Relaxed surfaces of Ni6As5Te3 (P-3m1)

Miller indices refer to the conventional cell with roughly a = 7.5 Å, c = 10.2 Å. A slab's termination, or an adsorbate's site, needn't be the most stable one. Unless it was free, the lattice is the bulk crystal's, which may come from another functional.

A (0001) slab (10 As, 12 Ni and 6 Te atoms), relaxed in r2SCAN:
28
Lattice="7.3243 0 0 -3.6621 6.343 0 0 0 21.9443" pbc="T T F"
Te 0 2.117 7.123
Te -1.829 5.284 7.123
Te 1.829 5.284 7.123
As 3.662 2.114 7.421
Ni 0 0 8.508
Ni 3.662 0.006 8.509
Ni 1.836 3.169 8.509
Ni 5.488 3.169 8.509
As 1.85 1.068 9.672
As 5.475 1.068 9.672
As 3.662 4.207 9.672
As 0 4.229 9.752
Ni 0 0 10.972
Ni 3.662 0 10.972
Ni -1.831 3.172 10.972
Ni 1.831 3.172 10.972
As 3.662 2.114 12.192
As 0 2.136 12.272
As -1.813 5.275 12.272
As 1.813 5.275 12.272
Ni 0 0 13.437
Ni -1.826 3.174 13.435
Ni 1.826 3.174 13.435
Ni 0 6.337 13.435
As 0 4.229 14.523
Te 1.834 1.059 14.821
Te 5.491 1.059 14.821
Te 3.662 4.226 14.821
